Relaxed structures from a DFT study of Mg on Al's site at the 1/2⟨110⟩ edge dislocation in Al (Fm-3m)

They can include metastable forms and reference structures, such as a clean host or a free molecule. Learned potentials proposed many of the starting structures, and made any amorphous part.

The defect in the dipole's cell (Al743Mg), relaxed in PBEsol with the first 502 atoms held:
744
Lattice="44.2214 0 0 0.0733 27.8419 2.4589 0 0 9.8355" pbc="T T T"
Al 5.705 1.381 0.748
Al 17.616 1.38 0.744
Al 8.663 1.494 0.717
Al 11.652 1.538 0.703
Al 14.649 1.497 0.713
Al 35.269 0.74 0.849
Al 29.39 0.795 0.841
Al 38.201 0.826 0.834
Al 26.454 0.918 0.82
Al 41.128 0.952 0.814
Al 23.516 1.069 0.798
Al 44.054 1.094 0.795
Al 2.763 1.239 0.775
Al 20.571 1.227 0.774
Al 29.549 7.71 0.784
Al 26.724 7.805 0.781
Al 23.913 7.932 0.781
Al 43.688 7.966 0.775
Al 2.254 8.104 0.787
Al 21.132 8.079 0.795
Al 18.395 8.247 0.841
Al 4.997 8.258 0.827
Al 32.329 0.727 0.852
Al 7.69 8.405 0.917
Al 15.707 8.394 0.939
Al 10.361 8.413 1.019
Al 13.035 8.398 1.031
Al 7.086 3.719 1.524
Al 16.238 3.718 1.517
Al 10.112 3.793 1.476
Al 13.195 3.79 1.47
Al 33.798 3.027 1.644
Al 27.994 3.139 1.628
Al 30.898 3.052 1.641
Al 36.697 3.073 1.636
Al 39.597 3.172 1.621
Al 25.085 3.265 1.61
Al 42.499 3.298 1.605
Al 1.188 3.435 1.587
Al 22.164 3.411 1.589
Al 4.118 3.578 1.564
Al 19.221 3.568 1.561
Al 25.406 10.202 1.598
Al 22.637 10.352 1.61
Al 3.505 10.539 1.625
Al 19.889 10.521 1.634
Al 22.864 17.443 1.628
Al 20.097 17.596 1.641
Al 6.101 17.719 1.649
Al 17.312 17.719 1.646
Al 8.904 17.8 1.65
Al 11.71 17.828 1.65
Al 14.514 17.8 1.649
Al 6.241 10.697 1.658
Al 17.155 10.689 1.668
Al 8.977 10.79 1.696
Al 11.7 10.8 1.716
Al 14.421 10.78 1.704
Al 11.655 6.036 2.095
Al 8.524 6.027 2.199
Al 14.783 6.018 2.173
Al 5.454 5.922 2.335
Al 17.883 5.912 2.322
Al 32.364 5.342 2.441
Al 29.497 5.393 2.436
Al 35.23 5.352 2.439
Al 38.097 5.42 2.431
Al 26.625 5.492 2.425
Al 40.967 5.527 2.42
Al 23.745 5.62 2.411
Al 43.842 5.652 2.407
Al 2.512 5.784 2.388
Al 20.845 5.761 2.386
Al 24.095 12.63 2.425
Al 21.346 12.799 2.448
Al 24.37 19.717 2.442
Al 1.468 26.739 2.443
Al 22.008 26.727 2.445
Al 4.394 26.88 2.424
Al 19.069 26.879 2.423
Al 7.321 27.003 2.404
Al 16.133 27.007 2.401
Al 4.802 12.976 2.467
Al 18.598 12.964 2.473
Al 7.563 13.094 2.491
Al 10.326 13.146 2.512
Al 13.083 13.143 2.515
Al 15.841 13.085 2.497
Al 21.592 19.866 2.459
Al 4.633 19.992 2.464
Al 18.784 19.995 2.46
Al 7.463 20.091 2.46
Al 10.297 20.148 2.455
Al 13.13 20.15 2.454
Al 15.961 20.096 2.456
Al 27.911 26.417 2.5
Al 24.955 26.569 2.469
Al 42.76 26.595 2.463
Al 22.045 1.147 3.245
Al 1.297 1.166 3.244
Al 4.233 1.311 3.221
Al 19.095 1.305 3.219
Al 7.181 1.444 3.191
Al 16.135 1.446 3.186
Al 10.153 1.526 3.166
Al 13.155 1.528 3.164
Al 28.135 7.753 3.241
Al 25.316 7.866 3.239
Al 0.865 8.034 3.237
Al 22.517 8.003 3.244
Al 33.799 0.723 3.311
Al 30.859 0.752 3.307
Al 36.736 0.776 3.302
Al 27.922 0.852 3.29
Al 39.665 0.886 3.283
Al 24.986 0.992 3.268
Al 42.591 1.023 3.263
Al 3.632 8.179 3.261
Al 19.757 8.16 3.271
Al 6.349 8.34 3.325
Al 17.047 8.333 3.343
Al 22.78 15.08 3.26
Al 20.027 15.244 3.281
Al 6.145 15.385 3.292
Al 17.263 15.379 3.293
Al 8.927 15.467 3.3
Al 11.709 15.494 3.305
Al 14.488 15.464 3.302
Al 26.151 21.96 3.344
Al 23.22 22.108 3.301
Al 3.112 22.243 3.283
Al 20.329 22.245 3.282
Al 5.983 22.359 3.272
Al 8.851 22.444 3.263
Al 14.583 22.448 3.261
Al 17.453 22.364 3.269
Al 11.717 22.477 3.258
Al 9.027 8.428 3.433
Al 11.697 8.394 3.499
Al 14.37 8.41 3.452
Al 11.652 3.796 3.923
Al 2.65 3.506 4.036
Al 20.697 3.488 4.035
Al 17.735 3.647 4
Al 5.596 3.651 4.005
Al 8.59 3.769 3.958
Al 14.726 3.768 3.95
Al 32.348 3.03 4.102
Al 35.247 3.042 4.1
Al 29.447 3.089 4.094
Al 38.147 3.118 4.088
Al 26.541 3.199 4.078
Al 41.047 3.233 4.072
Al 23.627 3.337 4.059
Al 43.952 3.366 4.055
Al 26.798 10.138 4.054
Al 24.019 10.274 4.062
Al 21.261 10.434 4.079
Al 2.13 10.458 4.072
Al 4.874 10.62 4.099
Al 18.521 10.609 4.109
Al 15.787 10.747 4.146
Al 7.609 10.757 4.136
Al 24.239 17.359 4.075
Al 21.483 17.522 4.095
Al 4.702 17.663 4.107
Al 18.706 17.662 4.103
Al 7.502 17.765 4.108
Al 10.307 17.821 4.109
Al 13.113 17.821 4.108
Al 15.914 17.766 4.107
Al 24.828 24.307 4.126
Al 1.567 24.467 4.101
Al 21.895 24.46 4.102
Al 4.472 24.598 4.084
Al 18.979 24.6 4.082
Al 7.372 24.71 4.068
Al 16.072 24.715 4.065
Al 10.271 24.779 4.057
Al 13.17 24.782 4.056
Al 10.341 10.801 4.169
Al 13.059 10.794 4.173
Al 10.096 6.039 4.586
Al 13.213 6.032 4.57
Al 6.968 5.985 4.738
Al 16.353 5.978 4.715
Al 19.376 5.836 4.822
Al 3.973 5.853 4.828
Al 11.724 27.094 4.846
Al 33.797 5.339 4.899
Al 28.062 5.438 4.89
Al 30.931 5.361 4.898
Al 36.663 5.38 4.894
Al 39.532 5.47 4.885
Al 25.187 5.554 4.878
Al 42.403 5.588 4.873
Al 1.063 5.718 4.858
Al 22.299 5.689 4.859
Al 25.473 12.552 4.875
Al 22.72 12.714 4.894
Al 3.424 12.899 4.914
Al 19.973 12.884 4.919
Al 6.181 13.042 4.938
Al 17.221 13.032 4.944
Al 22.986 19.793 4.912
Al 20.191 19.933 4.919
Al 6.047 20.046 4.921
Al 17.374 20.05 4.917
Al 8.88 20.126 4.916
Al 14.546 20.129 4.914
Al 11.713 20.156 4.913
Al 26.432 26.49 4.943
Al 23.481 26.648 4.915
Al 44.226 26.667 4.911
Al 2.931 26.811 4.892
Al 20.538 26.804 4.893
Al 5.857 26.946 4.872
Al 17.601 26.947 4.871
Al 8.787 27.05 4.854
Al 14.664 27.054 4.852
Al 8.945 13.128 4.961
Al 14.462 13.121 4.967
Al 11.705 13.151 4.976
Al 29.393 26.355 4.975
Al 8.663 1.494 5.635
Al 11.652 1.538 5.621
Al 14.649 1.497 5.631
Al 26.454 0.919 5.738
Al 41.128 0.952 5.732
Al 23.516 1.069 5.716
Al 44.054 1.094 5.713
Al 2.763 1.239 5.692
Al 20.571 1.227 5.692
Al 5.705 1.381 5.666
Al 17.616 1.38 5.662
Al 29.549 7.71 5.702
Al 26.724 7.805 5.698
Al 23.913 7.932 5.698
Al 43.688 7.966 5.693
Al 2.254 8.104 5.704
Al 21.132 8.079 5.712
Al 4.997 8.258 5.745
Al 24.154 14.994 5.707
Al 21.405 15.164 5.73
Al 4.758 15.325 5.746
Al 18.647 15.317 5.747
Al 21.772 22.178 5.749
Al 4.548 22.304 5.736
Al 18.89 22.308 5.734
Al 7.418 22.407 5.726
Al 16.018 22.412 5.723
Al 10.284 22.468 5.719
Al 13.15 22.47 5.718
Al 32.329 0.727 5.77
Al 35.269 0.74 5.767
Al 29.39 0.795 5.759
Al 38.201 0.826 5.752
Al 18.395 8.247 5.759
Al 7.69 8.405 5.835
Al 7.536 15.433 5.756
Al 15.876 15.428 5.757
Al 10.318 15.488 5.762
Al 13.099 15.486 5.763
Al 24.678 22.036 5.776
Al 10.361 8.413 5.937
Al 13.035 8.397 5.948
Al 15.707 8.394 5.856
Al 7.086 3.719 6.442
Al 16.238 3.718 6.435
Al 10.112 3.792 6.393
Al 13.195 3.789 6.388
Al 27.994 3.139 6.546
Al 39.597 3.172 6.539
Al 25.085 3.265 6.528
Al 42.499 3.298 6.522
Al 1.188 3.435 6.505
Al 22.164 3.411 6.507
Al 4.118 3.578 6.481
Al 19.221 3.568 6.479
Al 25.406 10.202 6.516
Al 22.637 10.352 6.528
Al 3.505 10.539 6.543
Al 22.864 17.443 6.545
Al 20.435 24.532 6.55
Al 5.922 24.658 6.534
Al 17.525 24.662 6.532
Al 8.822 24.752 6.52
Al 11.72 24.79 6.514
Al 14.621 24.756 6.518
Al 33.798 3.027 6.561
Al 30.898 3.052 6.558
Al 36.697 3.073 6.554
Al 19.889 10.521 6.552
Al 6.241 10.697 6.576
Al 17.155 10.689 6.586
Al 8.977 10.79 6.614
Al 11.7 10.8 6.634
Al 14.421 10.78 6.622
Al 20.097 17.596 6.559
Al 6.101 17.719 6.567
Al 17.312 17.719 6.564
Al 8.904 17.8 6.567
Al 11.71 17.828 6.567
Al 14.514 17.8 6.566
Al 26.307 24.227 6.601
Al 23.359 24.385 6.572
Al 3.02 24.534 6.551
Al 11.655 6.036 7.013
Al 8.525 6.027 7.116
Al 14.782 6.018 7.09
Al 17.883 5.912 7.24
Al 38.097 5.42 7.349
Al 26.625 5.492 7.343
Al 40.967 5.527 7.338
Al 23.745 5.62 7.328
Al 43.842 5.652 7.325
Al 2.512 5.784 7.306
Al 20.845 5.761 7.304
Al 5.454 5.922 7.253
Al 24.095 12.63 7.343
Al 4.394 26.88 7.342
Al 19.069 26.879 7.341
Al 7.321 27.003 7.321
Al 16.133 27.007 7.319
Al 10.255 27.081 7.307
Al 13.195 27.084 7.307
Al 32.364 5.342 7.358
Al 29.497 5.393 7.354
Al 35.23 5.352 7.356
Al 21.346 12.799 7.365
Al 4.802 12.976 7.385
Al 18.598 12.964 7.391
Al 7.563 13.094 7.408
Al 10.326 13.146 7.43
Al 13.083 13.143 7.433
Al 15.841 13.085 7.415
Al 24.37 19.717 7.36
Al 21.592 19.866 7.376
Al 4.633 19.992 7.382
Al 18.784 19.995 7.377
Al 7.463 20.091 7.377
Al 10.297 20.148 7.373
Al 13.13 20.15 7.372
Al 15.961 20.096 7.374
Al 27.911 26.417 7.418
Al 24.955 26.569 7.387
Al 42.76 26.595 7.38
Al 1.468 26.739 7.361
Al 22.008 26.727 7.363
Al 4.233 1.311 8.139
Al 19.095 1.305 8.136
Al 7.181 1.444 8.108
Al 16.135 1.446 8.104
Al 10.153 1.526 8.083
Al 13.154 1.528 8.081
Al 33.799 0.723 8.229
Al 30.859 0.752 8.224
Al 36.736 0.776 8.219
Al 27.922 0.852 8.207
Al 39.665 0.886 8.2
Al 24.986 0.992 8.185
Al 42.591 1.023 8.18
Al 22.045 1.147 8.163
Al 1.297 1.166 8.161
Al 28.135 7.753 8.158
Al 25.316 7.866 8.156
Al 0.865 8.034 8.155
Al 22.518 8.003 8.161
Al 3.632 8.179 8.178
Al 19.757 8.159 8.188
Al 6.349 8.34 8.242
Al 22.78 15.08 8.178
Al 20.027 15.244 8.198
Al 6.145 15.385 8.21
Al 17.263 15.379 8.211
Al 8.927 15.467 8.218
Al 11.709 15.494 8.223
Al 14.488 15.464 8.22
Al 23.22 22.108 8.219
Al 3.112 22.243 8.201
Al 20.329 22.245 8.2
Al 5.983 22.359 8.19
Al 8.851 22.444 8.18
Al 14.583 22.448 8.178
Al 17.453 22.364 8.187
Al 11.717 22.477 8.176
Al 17.047 8.334 8.26
Al 26.151 21.96 8.262
Al 9.026 8.428 8.35
Al 11.697 8.394 8.416
Al 14.37 8.41 8.369
Al 11.652 3.796 8.841
Al 17.735 3.647 8.917
Al 5.597 3.651 8.922
Al 8.59 3.769 8.875
Al 14.726 3.768 8.867
Al 32.348 3.03 9.02
Al 35.247 3.042 9.017
Al 29.447 3.089 9.011
Al 38.147 3.118 9.005
Al 26.541 3.199 8.996
Al 41.047 3.233 8.989
Al 23.627 3.337 8.976
Al 43.952 3.366 8.972
Al 2.649 3.506 8.953
Al 20.697 3.488 8.953
Al 26.798 10.138 8.971
Al 24.019 10.274 8.979
Al 21.261 10.434 8.996
Al 2.13 10.458 8.99
Al 4.874 10.62 9.017
Al 18.522 10.609 9.026
Al 24.239 17.359 8.993
Al 21.483 17.522 9.012
Al 4.702 17.663 9.024
Al 18.706 17.662 9.021
Al 7.502 17.765 9.025
Al 10.307 17.821 9.026
Al 13.113 17.821 9.025
Al 15.914 17.766 9.024
Al 24.828 24.307 9.044
Al 1.567 24.467 9.018
Al 21.895 24.46 9.019
Al 4.472 24.598 9.001
Al 18.979 24.6 8.999
Al 7.372 24.71 8.985
Al 16.072 24.715 8.983
Al 10.271 24.779 8.975
Al 13.17 24.782 8.974
Al 15.787 10.747 9.063
Al 7.609 10.757 9.053
Al 10.341 10.801 9.086
Al 13.059 10.794 9.09
Al 10.095 6.039 9.503
Al 13.213 6.032 9.488
Al 16.352 5.978 9.631
Al 19.376 5.836 9.739
Al 3.973 5.853 9.745
Al 6.968 5.985 9.654
Al 33.797 5.339 9.816
Al 28.062 5.438 9.807
Al 30.931 5.361 9.815
Al 36.663 5.38 9.811
Al 39.532 5.47 9.802
Al 25.187 5.554 9.795
Al 42.403 5.588 9.79
Al 1.063 5.718 9.775
Al 22.299 5.689 9.777
Al 25.473 12.552 9.792
Al 22.72 12.714 9.812
Al 3.424 12.899 9.832
Al 19.973 12.884 9.837
Al 22.986 19.793 9.829
Al 20.191 19.933 9.836
Al 6.047 20.046 9.838
Al 17.374 20.05 9.834
Al 8.88 20.126 9.833
Al 14.546 20.129 9.831
Al 11.713 20.156 9.83
Al 23.481 26.648 9.833
Al 44.226 26.667 9.828
Al 2.931 26.811 9.81
Al 20.538 26.804 9.81
Al 5.857 26.946 9.79
Al 17.601 26.948 9.788
Al 8.787 27.05 9.771
Al 11.724 27.094 9.764
Al 14.664 27.054 9.77
Al 6.181 13.042 9.855
Al 17.221 13.032 9.861
Al 8.945 13.128 9.878
Al 14.462 13.122 9.884
Al 11.705 13.151 9.893
Al 29.393 26.355 9.893
Al 26.432 26.49 9.86
Al 24.154 14.994 10.624
Al 21.405 15.164 10.648
Al 7.418 22.407 10.643
Al 16.018 22.412 10.64
Al 10.284 22.468 10.636
Al 13.15 22.47 10.635
Al 4.758 15.325 10.664
Al 18.647 15.317 10.664
Al 7.536 15.433 10.673
Al 15.876 15.428 10.674
Al 10.318 15.488 10.68
Al 13.099 15.486 10.681
Al 24.677 22.036 10.693
Al 21.772 22.178 10.667
Al 4.548 22.304 10.654
Al 18.89 22.308 10.651
Al 17.525 24.662 11.449
Al 8.822 24.751 11.437
Al 11.72 24.79 11.431
Al 14.621 24.756 11.435
Al 26.307 24.227 11.519
Al 23.359 24.385 11.489
Al 3.02 24.534 11.468
Al 20.435 24.532 11.468
Al 5.922 24.658 11.452
Al 10.255 27.081 12.225
Al 13.195 27.084 12.224
Al 32.38 7.661 0.786
Al 35.214 7.67 0.784
Al 38.048 7.733 0.779
Al 40.877 7.837 0.775
Al 31.062 17.03 1.533
Al 33.759 17.017 1.522
Mg 36.521 17.049 1.545
Al 30.991 10.007 1.591
Al 33.795 9.985 1.59
Al 36.602 10.02 1.59
Al 28.193 10.082 1.593
Al 39.408 10.106 1.591
Al 42.2 10.232 1.595
Al 0.752 10.38 1.605
Al 28.335 17.108 1.567
Al 39.295 17.141 1.592
Al 25.607 17.272 1.602
Al 42.012 17.298 1.618
Al 0.539 17.455 1.637
Al 3.31 17.599 1.646
Al 32.442 19.428 2.205
Al 35.115 19.435 2.235
Al 29.776 19.412 2.285
Al 37.815 19.466 2.343
Al 32.401 12.324 2.395
Al 35.183 12.324 2.396
Al 29.624 12.375 2.4
Al 37.971 12.383 2.403
Al 26.854 12.481 2.409
Al 40.749 12.505 2.413
Al 43.514 12.655 2.426
Al 2.048 12.818 2.445
Al 27.095 19.546 2.389
Al 40.514 19.582 2.42
Al 43.257 19.73 2.455
Al 1.822 19.867 2.465
Al 30.878 26.31 2.529
Al 33.878 26.28 2.536
Al 36.865 26.333 2.519
Al 39.822 26.453 2.488
Al 30.963 7.679 3.244
Al 33.796 7.659 3.245
Al 36.631 7.696 3.241
Al 39.464 7.781 3.236
Al 42.286 7.899 3.233
Al 31.034 14.684 3.19
Al 33.792 14.664 3.181
Al 36.557 14.671 3.214
Al 28.277 14.766 3.21
Al 39.324 14.786 3.221
Al 25.525 14.909 3.235
Al 42.083 14.933 3.247
Al 0.615 15.097 3.266
Al 3.375 15.254 3.282
Al 41.553 21.984 3.325
Al 0.235 22.115 3.297
Al 38.579 21.862 3.409
Al 29.193 21.824 3.465
Al 32.33 21.787 3.597
Al 35.455 21.791 3.564
Al 32.392 9.989 4.05
Al 35.199 9.995 4.049
Al 38.005 10.057 4.05
Al 32.425 17.017 3.986
Al 35.141 17.013 4.019
Al 29.704 17.057 4.006
Al 37.907 17.073 4.046
Al 26.973 17.184 4.044
Al 29.591 10.039 4.051
Al 40.806 10.166 4.051
Al 43.589 10.304 4.058
Al 40.64 17.214 4.066
Al 43.379 17.377 4.088
Al 1.92 17.529 4.102
Al 42.876 24.329 4.119
Al 30.809 24.041 4.215
Al 33.886 24.024 4.234
Al 27.794 24.149 4.164
Al 36.946 24.063 4.194
Al 39.937 24.189 4.15
Al 31.113 19.409 4.693
Al 33.786 19.421 4.663
Al 36.463 19.39 4.737
Al 28.44 19.462 4.8
Al 39.151 19.5 4.843
Al 31.012 12.343 4.855
Al 33.792 12.319 4.852
Al 36.577 12.347 4.859
Al 28.238 12.422 4.863
Al 39.361 12.442 4.866
Al 42.133 12.577 4.878
Al 0.671 12.736 4.894
Al 25.739 19.634 4.881
Al 41.874 19.658 4.902
Al 0.423 19.8 4.921
Al 3.226 19.932 4.925
Al 41.294 26.524 4.934
Al 32.375 26.284 4.995
Al 35.376 26.298 4.989
Al 38.346 26.389 4.963
Al 32.414 14.667 5.64
Al 32.38 7.662 5.704
Al 35.214 7.67 5.703
Al 38.048 7.732 5.698
Al 40.876 7.837 5.693
Al 29.657 14.718 5.658
Al 35.172 14.664 5.651
Al 37.943 14.727 5.672
Al 26.901 14.832 5.681
Al 40.705 14.856 5.692
Al 43.458 15.016 5.716
Al 1.993 15.177 5.733
Al 1.676 22.18 5.748
Al 40.08 21.913 5.814
Al 43.011 22.049 5.766
Al 37.023 21.8 5.942
Al 27.652 21.884 5.85
Al 30.768 21.793 6.007
Al 33.886 21.782 6.058
Al 31.071 17.03 6.449
Al 33.788 17.014 6.443
Al 30.991 10.007 6.509
Al 33.795 9.986 6.508
Al 36.603 10.019 6.509
Al 28.193 10.082 6.511
Al 39.407 10.107 6.509
Al 42.2 10.232 6.512
Al 0.753 10.379 6.522
Al 36.522 17.029 6.464
Al 28.339 17.109 6.484
Al 39.267 17.135 6.502
Al 25.608 17.272 6.52
Al 42.002 17.297 6.536
Al 0.535 17.454 6.555
Al 3.309 17.599 6.563
Al 29.295 24.082 6.648
Al 38.446 24.114 6.628
Al 41.41 24.257 6.591
Al 0.113 24.399 6.568
Al 32.343 24.026 6.691
Al 35.425 24.031 6.675
Al 32.45 19.421 7.12
Al 35.128 19.404 7.146
Al 29.779 19.412 7.203
Al 37.807 19.426 7.246
Al 32.402 12.323 7.312
Al 35.185 12.327 7.312
Al 29.625 12.375 7.318
Al 37.969 12.389 7.319
Al 26.854 12.481 7.327
Al 40.748 12.504 7.33
Al 43.513 12.655 7.344
Al 27.097 19.546 7.306
Al 40.505 19.579 7.337
Al 2.048 12.818 7.362
Al 43.254 19.73 7.373
Al 1.82 19.867 7.383
Al 30.878 26.31 7.447
Al 36.865 26.334 7.436
Al 39.822 26.452 7.406
Al 33.878 26.28 7.453
Al 31.035 14.685 8.106
Al 33.79 14.66 8.097
Al 36.556 14.69 8.115
Al 28.278 14.767 8.128
Al 39.327 14.783 8.136
Al 30.964 7.679 8.162
Al 33.796 7.658 8.162
Al 36.631 7.695 8.16
Al 39.464 7.78 8.154
Al 42.285 7.899 8.15
Al 25.526 14.909 8.152
Al 42.083 14.934 8.163
Al 0.614 15.097 8.184
Al 3.375 15.254 8.199
Al 41.554 21.981 8.242
Al 0.236 22.115 8.215
Al 38.572 21.845 8.323
Al 29.194 21.824 8.383
Al 32.333 21.782 8.515
Al 35.443 21.79 8.473
Al 32.425 17.019 8.898
Al 35.141 17.02 8.884
Al 29.703 17.057 8.925
Al 37.904 17.07 8.915
Al 29.591 10.038 8.968
Al 32.392 9.988 8.967
Al 35.198 9.995 8.967
Al 38.006 10.057 8.968
Al 40.806 10.164 8.968
Al 43.589 10.304 8.975
Al 26.972 17.184 8.961
Al 40.637 17.216 8.977
Al 43.379 17.377 9.006
Al 1.92 17.529 9.019
Al 42.875 24.328 9.037
Al 30.81 24.04 9.132
Al 27.794 24.149 9.081
Al 36.946 24.062 9.109
Al 39.934 24.183 9.065
Al 33.885 24.025 9.151
Al 31.111 19.409 9.61
Al 33.785 19.42 9.577
Al 36.464 19.422 9.635
Al 28.439 19.463 9.719
Al 31.013 12.341 9.772
Al 33.791 12.315 9.77
Al 36.577 12.345 9.772
Al 28.238 12.421 9.78
Al 39.362 12.437 9.783
Al 42.132 12.576 9.795
Al 0.67 12.737 9.811
Al 39.15 19.489 9.762
Al 25.739 19.635 9.798
Al 41.874 19.658 9.817
Al 0.423 19.8 9.839
Al 3.226 19.932 9.842
Al 32.374 26.285 9.912
Al 35.377 26.296 9.907
Al 38.346 26.387 9.88
Al 41.294 26.523 9.851
Al 29.655 14.718 10.576
Al 32.408 14.664 10.559
Al 35.163 14.65 10.559
Al 37.953 14.71 10.579
Al 26.9 14.832 10.599
Al 40.71 14.852 10.61
Al 43.46 15.016 10.634
Al 1.994 15.177 10.651
Al 40.078 21.91 10.73
Al 43.01 22.049 10.684
Al 1.675 22.18 10.666
Al 27.651 21.885 10.768
Al 30.767 21.793 10.924
Al 37.025 21.819 10.855
Al 33.886 21.785 10.976
Al 38.45 24.119 11.546
Al 41.409 24.256 11.508
Al 0.113 24.398 11.486
Al 32.343 24.027 11.609
Al 35.423 24.031 11.595
Al 29.294 24.082 11.565
